Relaxed structures from a DFT study of the aqueous oxidation of the Si-C bond of Si(OH)3-CH2SiH3 (a cluster model of SiC or SiCO) by HO2⁻; 3 further explicit waters, multistep oxidation

They can include metastable forms and fragments. Learned potentials proposed many of the starting structures.

The reactants' complex (1 C, 15 H, 8 O and 2 Si atoms, charge -1, singlet), relaxed in B3LYP-D4 in a continuum of water:
26
pbc="F F F"
O 0.675 -2.328 -0.965
Si -0.036 -1.226 0.07
O 0.887 -1.184 1.457
O -0.118 0.247 -0.565
C -1.689 -1.977 0.476
Si -2.826 -0.95 1.547
O 0.546 2.138 1.068
O 1.657 1.484 1.722
O 1.838 0.985 -2.166
O -2.229 0.956 -2.011
O 3.521 1.708 -0.175
H 1.566 -2.114 -1.28
H 1.239 -0.29 1.671
H 0.229 1.419 0.413
H -2.219 -2.197 -0.468
H -1.525 -2.946 0.982
H -4.069 -1.696 1.881
H -2.173 -0.573 2.829
H -3.231 0.304 0.858
H 2.404 1.609 1.065
H 2.117 0.209 -2.673
H 1.071 0.668 -1.594
H -1.442 0.679 -1.456
H -2.964 0.993 -1.382
H 3.802 2.621 -0.339
H 2.967 1.459 -0.964

The products' complex (1 C, 15 H, 8 O and 2 Si atoms, charge -1, singlet), relaxed in B3LYP-D4 in a continuum of water:
26
pbc="F F F"
O -0.068 3.225 -0.891
Si -0.339 1.849 -0.008
O -0.854 0.666 -0.936
O -1.448 2.292 1.154
C 1.34 -1.871 -1.664
Si 2.746 -0.598 -1.705
O 1.094 1.52 0.76
O 0.32 -1.636 -0.692
O -1.933 -0.199 2.41
O -2.92 -0.695 -0.069
O 0.745 -0.983 1.936
H 0.263 3.998 -0.41
H 1.1 0.663 1.248
H -1.702 1.556 1.75
H 0.904 -1.953 -2.679
H 1.789 -2.856 -1.446
H 2.274 0.74 -2.139
H 3.761 -1.077 -2.682
H 3.389 -0.474 -0.372
H -2.173 -0.132 -0.454
H -2.416 -0.484 1.59
H -0.111 -0.733 -0.846
H -3.734 -0.201 -0.249
H -2.502 -0.439 3.156
H 0.657 -1.363 1.027
H -0.181 -0.815 2.216

An intermediate (1 C, 15 H, 8 O and 2 Si atoms, charge -1, singlet), relaxed in B3LYP-D4 in a continuum of water:
26
pbc="F F F"
O 1.477 0.346 0.905
Si 0.935 -0.175 -0.64
O 1.351 0.833 -1.928
O 2.331 -1.195 -0.924
C -0.249 -1.641 -0.71
Si -0.847 -2.042 -2.429
O -0.624 0.848 -0.373
O -0.499 2.278 -0.61
O -0.205 -0.472 3.041
O -2.38 0.588 1.614
O 0.729 2.789 1.778
H 2.363 0.012 1.11
H 0.81 1.642 -1.924
H 3.106 -0.707 -1.236
H 0.265 -2.534 -0.318
H -1.142 -1.468 -0.088
H -1.743 -3.233 -2.437
H 0.281 -2.341 -3.352
H -1.617 -0.913 -3.018
H -0.129 2.612 0.248
H 0.44 -0.235 2.341
H -1.055 -0.162 2.66
H 0.122 2.673 2.525
H -3.046 -0.056 1.331
H 1.081 1.882 1.594
H -1.754 0.67 0.84
